Relaxed surfaces of BaV2O6 (C222)

Miller indices refer to the conventional cell with roughly a = 8.5 Å, b = 12.7 Å, c = 8.0 Å. A slab's termination, or an adsorbate's site, needn't be the most stable one. Unless it was free, the lattice is the bulk crystal's, which may come from another functional.

A (001) slab (6 Ba, 36 O and 12 V atoms), relaxed in r2SCAN+rVV10 with the first 26 atoms held:
54
Lattice="7.5677 0 0 -2.8446 7.0127 0 0 0 31.5406" pbc="T T F"
O -0.088 2.839 12.318
O 4.811 4.174 12.318
V 3.784 0 12.358
O 4.76 0.951 13.277
O -0.037 6.062 13.277
O 2.362 3.506 13.764
V 0.77 2.773 13.889
V 3.953 4.239 13.889
O 0.824 1.144 14.204
O 3.899 5.869 14.204
O -0.098 3.432 15.103
O 4.821 3.581 15.103
Ba 5.863 1.148 15.77
Ba -1.14 5.865 15.77
O 3.217 1.199 16.438
O 1.506 5.814 16.438
O 0.75 1.194 17.337
O 3.973 5.819 17.337
V 2.28 1.756 17.651
V 2.443 5.257 17.651
O 2.362 3.506 17.777
O 5.632 2.244 18.264
O -0.909 4.769 18.264
O 2.664 0.985 19.223
V -1.422 3.506 19.183
O 2.06 6.028 19.223
Ba -1.169 5.973 8.294
O 1.403 5.571 8.397
O 3.245 1.161 8.713
O 3.965 5.649 9.308
O 0.809 1.124 9.548
V 2.391 5.267 9.67
V 2.305 1.785 9.882
O 2.271 3.546 9.987
O 5.763 2.7 10.183
O -0.831 5.157 10.631
O 2.043 6.155 11.203
V -1.334 3.713 11.334
O 2.664 1.09 11.481
Ba 7.506 0.024 11.834
Ba -2.799 6.965 19.706
O 0.008 2.878 20.059
V 3.942 0.159 20.207
O 4.936 4.207 20.337
O 5.091 1.169 20.91
O 0.336 6.355 21.357
O 2.433 3.437 21.554
V 0.788 2.806 21.658
V 3.982 4.196 21.87
O 0.737 1.172 21.992
O 3.744 5.797 22.232
O -0.144 3.444 22.828
O 4.635 3.394 23.144
Ba 5.974 1.162 23.247

A (001) slab (9 Ba, 54 O and 18 V atoms), relaxed in r2SCAN+rVV10 with the first 33 atoms held:
81
Lattice="7.5677 0 0 -2.8446 7.0127 0 0 0 39.4109" pbc="T T F"
O -0.098 3.432 15.103
O 4.821 3.581 15.103
Ba 5.863 1.148 15.77
Ba -1.14 5.865 15.77
O 3.217 1.199 16.438
O 1.506 5.814 16.438
O 0.75 1.194 17.337
O 3.973 5.819 17.337
V 2.28 1.756 17.651
V 2.443 5.257 17.651
O 2.362 3.506 17.777
O 5.632 2.244 18.264
O -0.909 4.769 18.264
O 2.664 0.985 19.223
V -1.422 3.506 19.183
O 2.06 6.028 19.223
Ba 0 0 19.705
V 3.784 0 20.228
O -0.088 2.839 20.188
O 4.811 4.174 20.188
O 4.76 0.951 21.147
O -0.037 6.062 21.147
O 2.362 3.506 21.634
V 0.77 2.773 21.76
V 3.953 4.239 21.76
O 0.824 1.144 22.074
O 3.899 5.869 22.074
O -0.098 3.432 22.973
O 4.821 3.581 22.973
Ba 5.863 1.148 23.641
Ba -1.14 5.865 23.641
O 3.217 1.199 24.308
O 1.506 5.814 24.308
O 1.454 5.266 8.486
Ba -1.068 5.812 8.529
O 3.524 0.899 9.117
O 4.003 5.781 9.344
O 0.989 1.161 9.607
V 2.511 5.159 9.735
O 6.033 3.329 9.913
V 2.492 1.699 10.085
O 2.7 3.456 10.082
O -0.783 5.517 11.08
O 2.041 6.02 11.241
V -1.273 3.947 11.387
Ba 7.394 0.145 11.806
O 2.643 1.106 11.76
O -0.069 2.949 12.279
O 4.772 4.129 12.294
V 1.058 7 12.416
O 5.065 0.974 13.068
O 0.409 6.103 13.609
O 2.367 3.504 13.816
V 0.767 2.794 13.88
V 3.955 4.242 13.89
O 0.77 1.159 14.164
O 3.925 5.868 14.201
O 0.784 1.149 25.247
O 3.963 5.843 25.21
V 2.3 1.761 25.531
V 2.444 5.26 25.521
O 2.357 3.51 25.595
O 5.502 2.673 25.802
O -1.001 5.06 26.343
V 6.09 3.611 26.995
O 2.759 1.045 27.132
O 2.032 5.974 27.117
Ba -2.645 6.907 27.605
O 0.031 2.865 27.651
V 4.136 0.304 28.024
O 4.811 4.155 28.17
O 5.406 1.348 28.33
V 0.638 2.947 29.326
O 2.187 3.801 29.329
O 0.817 6.842 29.498
V 3.837 4.266 29.676
O 0.704 1.353 29.804
O 3.852 5.882 30.067
O -0.492 3.603 30.294
Ba 5.787 1.195 30.882
O 4.333 3.327 30.925

A (010) slab (6 Ba, 36 O and 12 V atoms), relaxed in r2SCAN+rVV10 with the first 20 atoms held:
54
Lattice="7.8703 0 0 0 8.455 0 0 0 28.3537" pbc="T T F"
V 5.816 1.497 11.949
V 2.054 6.958 11.949
O 7.388 1.922 12.697
O 0.482 6.532 12.697
O 4.603 1.436 13.037
O 3.268 7.019 13.037
Ba 3.935 4.227 13.094
O 1.442 3.448 13.898
O 6.429 5.007 13.898
V 0.523 2.114 14.177
V 7.348 6.341 14.177
O 1.442 0.78 14.456
O 6.429 7.675 14.456
Ba 3.935 0 15.26
O 4.603 2.792 15.317
O 3.268 5.663 15.317
O 7.388 2.305 15.656
O 0.482 6.15 15.656
V 5.816 2.73 16.405
V 2.054 5.725 16.405
O 0.527 2.1 6.514
V 1.168 2.563 7.891
O 1.467 4.17 7.979
O 2.722 1.763 8.611
O 5.055 6.721 8.775
Ba 3.92 4.5 9.181
O 0.412 1.996 9.526
O 7.567 6.497 9.834
V 5.99 6.893 10.143
V 1.972 1.52 10.169
O 2.071 8.419 10.921
O 5.865 0.054 11.006
O 5.481 2.823 10.972
O 2.439 2.756 11.129
O 2.376 5.592 11.06
O 5.44 5.593 11.116
Ba 7.795 4.297 11.224
Ba 0.075 0.069 17.129
O 2.43 1.365 17.238
O 5.432 6.983 17.224
O 5.494 1.365 17.294
O 2.005 4.281 17.347
O 5.799 4.191 17.433
O 2.389 7.05 17.382
V 1.88 2.665 18.211
V 5.899 5.748 18.185
O 0.303 2.27 18.52
O 7.458 6.224 18.827
Ba 3.951 0.273 19.173
O 2.816 2.494 19.578
O 5.149 5.991 19.743
O 6.403 8.397 20.374
V 6.702 6.79 20.463
O 7.343 6.327 21.84

A (021) slab (9 Ba, 54 O and 18 V atoms), relaxed in r2SCAN+rVV10 with the first 49 atoms held:
81
Lattice="8.455 0 0 -4.2275 10.0668 0 0 0 32.8147" pbc="T T F"
Ba 4.227 8.272 12.347
O 6.532 2.502 12.496
O 0 5.422 12.703
O 3.448 1.004 12.837
O 1.436 8.758 12.807
O 2.818 5.793 12.942
O 5.637 5.738 13.012
O 1.922 3.257 13.098
O 0.78 0.656 13.273
V 1.497 4.952 13.493
V 2.114 1.548 13.628
V 6.341 2.366 14.28
V 1.497 9.029 14.415
O 5.007 3.258 14.635
O 6.15 0.657 14.81
O -2.818 8.243 14.896
O 2.818 8.187 14.965
O -0.78 2.91 15.071
O 1.436 5.222 15.1
O 0 8.559 15.205
O 2.305 1.411 15.411
Ba 4.227 5.709 15.561
V -1.497 7.893 15.838
O -1.436 6.266 15.932
Ba 0 0 16.407
O 2.792 3.801 16.882
V 2.73 2.174 16.976
Ba 0 4.358 17.254
O -1.922 8.655 17.403
O 4.227 1.508 17.61
O 5.663 4.845 17.715
O 3.448 7.157 17.744
O 7.046 1.88 17.85
O 1.409 1.824 17.919
O 1.922 9.41 18.005
O 0.78 6.809 18.18
V 5.725 1.038 18.4
V 2.114 7.701 18.535
V -2.114 8.519 19.187
V 5.725 5.115 19.322
O -3.448 9.411 19.542
O -2.305 6.81 19.717
O 1.409 4.329 19.803
O -1.409 4.274 19.872
O 5.663 1.309 20.007
O -0.78 9.063 19.978
O 4.227 4.645 20.112
O 2.305 7.565 20.318
Ba 0 1.795 20.468
O 1.645 2.868 7.99
V 1.525 2.818 9.571
O 5.575 1.921 10.071
O -0.115 2.331 10.094
O 2.675 1.788 10.19
O 1.907 4.457 10.338
O 3.488 6.62 10.445
O 0.886 7.104 10.385
O -1.948 5.136 10.634
Ba -0.057 9.619 10.672
V 6.964 1.672 10.919
V 2.026 6.087 10.923
O 7.075 0.036 11.043
Ba 4.395 3.774 11.537
O -1.731 7.742 11.572
V -1.584 6.075 11.925
V 2.644 3.992 20.89
O 2.497 2.325 21.242
Ba 0.168 6.293 21.278
O 2.847 10.031 21.772
V 6.254 3.98 21.891
V 2.737 8.394 21.896
Ba 4.17 0.448 22.142
O 2.279 4.931 22.181
O 5.114 2.963 22.43
O -0.739 3.447 22.37
O -2.321 5.609 22.477
O -1.553 8.279 22.625
O 4.112 7.736 22.721
O 1.347 8.146 22.744
V -2.703 7.249 23.244
O -2.582 7.199 24.825

A (221) slab (12 Ba, 72 O and 24 V atoms), relaxed in r2SCAN+rVV10 with the first 55 atoms held:
108
Lattice="7.5677 0 0 2.8446 17.2321 0 0 0 30.9705" pbc="T T F"
O 9.588 15.534 12.216
V 3.615 7.038 12.719
O 1.936 2.23 12.762
O 2.746 5.661 12.827
O 5.652 16.302 12.77
O 7.666 5.601 12.963
O 3.595 11.721 13.076
O 5.206 6.854 13.44
O 2.756 8.447 13.418
O 6.062 12.54 13.447
O 4.904 0.842 13.521
V 5.287 2.591 13.457
V 5.125 11.205 13.462
O 8.476 10.447 13.658
Ba 8.708 13.17 13.672
V 6.628 16.755 14.012
O 6.817 2.649 14.098
V 6.798 6.441 14.058
Ba 0 0 14.225
O 3.669 14.603 14.306
V 8.99 9.094 14.438
O 4.351 3.473 14.459
O 7.605 15.528 14.506
O 7.656 7.904 14.639
Ba 1.705 4.062 14.777
O 5.206 10.378 15.01
O 2.664 0.04 15.321
O 6.744 5.491 15.419
V 3.615 14.227 15.922
O 2.807 6.259 15.973
O 1.936 9.419 15.965
O 2.746 12.851 16.03
O 7.666 12.79 16.166
O 0.75 1.678 16.279
O 3.217 2.497 16.65
O 5.206 14.043 16.643
O 2.756 15.636 16.621
V 2.28 1.162 16.665
O 4.904 8.031 16.724
V 5.287 9.78 16.66
O 5.632 0.404 16.861
Ba 5.863 3.127 16.875
V 3.784 6.712 17.215
O 6.817 9.839 17.301
V 6.798 13.63 17.261
Ba 7.568 7.189 17.428
O 0.824 4.56 17.509
V 8.99 16.283 17.64
O 4.76 5.485 17.709
O 4.351 10.662 17.662
O 7.656 15.093 17.841
Ba 9.272 11.251 17.98
O 2.362 0.335 18.213
O 2.664 7.229 18.524
O 6.744 12.68 18.622
O 6.652 17.225 7.937
O 7.015 14.85 9.263
V 6.915 16.661 9.381
O 4.955 9.857 9.527
O 8.557 17.055 9.837
O 3.402 15.608 9.955
O 1.605 2.658 10.156
O 7.632 9.64 10.243
O 6.267 12.186 10.207
V 7.517 13.476 10.323
O 3.028 0.308 10.522
V 6.173 10.4 10.463
O 9.036 12.804 10.463
Ba 1.394 5.013 10.838
V 9.893 16.449 10.837
O 3.535 7.413 11.109
Ba 2.591 10.034 11.081
V 1.857 1.481 11.277
O 0.313 0.617 11.513
Ba 4.525 14.139 11.828
O 7.192 14.131 11.776
O 5.227 3.216 11.916
O 5.543 10.105 12.127
V 0.772 4.296 19.159
O 9.437 16.558 19.2
O 4.772 2.954 19.345
O 5.578 7.59 19.265
O 7.441 2.93 19.352
O 8.293 9.069 19.428
O 7.511 5.724 19.832
V 2.254 8.41 19.908
O 3.276 9.767 19.945
O 2.551 13.372 19.894
O 4.828 15.156 19.868
V 5.148 16.962 19.875
O 2.3 4.076 19.982
Ba 5.822 9.992 20.124
V 3.986 3.839 20.507
V 6.041 6.581 20.504
Ba 7.536 14.514 20.485
O 6.687 16.994 20.524
V 3.941 13.844 20.676
O 1.258 0.496 20.843
Ba 6.118 1.318 20.922
O 4.807 5.37 20.886
O 5.04 12.655 20.877
O 2.203 7.687 21.346
O 6.326 7.609 21.721
O 4.151 2.896 21.835
O 3.543 14.423 22.363
O 9.017 16.203 22.519
O 8.535 13.684 22.942
V 9.633 14.847 23.17

A (010) slab (9 Ba, 54 O and 18 V atoms), relaxed in r2SCAN+rVV10 with the first 33 atoms held:
81
Lattice="7.8703 0 0 0 8.455 0 0 0 34.6305" pbc="T T F"
O 1.442 3.448 13.898
O 6.429 5.007 13.898
V 0.523 2.114 14.177
V 7.348 6.341 14.177
O 1.442 0.78 14.456
O 6.429 7.675 14.456
Ba 3.935 0 15.26
O 4.603 2.792 15.317
O 3.268 5.663 15.317
O 7.388 2.305 15.656
O 0.482 6.15 15.656
V 5.816 2.73 16.405
V 2.054 5.725 16.405
Ba 0 0 17.315
O 2.369 1.409 17.271
O 1.929 4.227 17.315
O 5.942 4.227 17.315
O 5.502 7.046 17.271
O 5.502 1.409 17.36
O 2.369 7.046 17.36
V 2.054 2.73 18.226
V 5.816 5.725 18.226
O 0.482 2.305 18.974
O 7.388 6.15 18.974
O 3.268 2.792 19.314
O 4.603 5.663 19.314
Ba 3.935 0 19.371
O 6.429 0.78 20.175
O 1.442 7.675 20.175
V 7.348 2.114 20.454
V 0.523 6.341 20.454
O 6.429 3.448 20.733
O 1.442 5.007 20.733
O 0.456 2.171 6.533
V 1.128 2.593 7.908
O 1.433 4.195 8.036
O 2.699 1.777 8.573
O 5.151 6.608 8.732
Ba 3.934 4.44 9.184
O 0.404 1.977 9.539
O 7.628 6.454 9.898
V 1.977 1.474 10.135
V 6.03 6.822 10.129
O 2.094 8.33 10.79
O 5.831 -0.001 10.942
O 5.497 2.774 10.922
O 2.464 2.662 11.142
O 2.394 5.499 11.093
O 5.459 5.543 11.115
Ba 7.823 4.244 11.277
V 5.808 1.439 11.885
V 2.06 6.921 11.894
O 7.387 1.87 12.707
O 0.53 6.58 12.749
O 4.613 1.407 13.007
O 3.24 7.062 12.993
Ba 3.976 4.205 13.12
Ba 3.895 4.205 21.51
O 3.258 1.407 21.624
O 4.63 7.062 21.638
O 0.483 1.87 21.924
O 7.34 6.58 21.881
V 2.062 1.439 22.745
V 5.81 6.921 22.737
Ba 0.047 4.244 23.354
O 5.406 2.662 23.489
O 2.412 5.543 23.516
O 5.476 5.499 23.538
O 2.039 -0.001 23.689
O 2.373 2.774 23.709
O 5.776 8.33 23.841
V 5.894 1.474 24.495
V 1.84 6.822 24.501
O 0.242 6.454 24.732
O 7.466 1.977 25.092
Ba 3.936 4.44 25.447
O 2.72 6.608 25.899
O 5.172 1.777 26.057
O 6.437 4.195 26.594
V 6.742 2.593 26.722
O 7.415 2.171 28.098
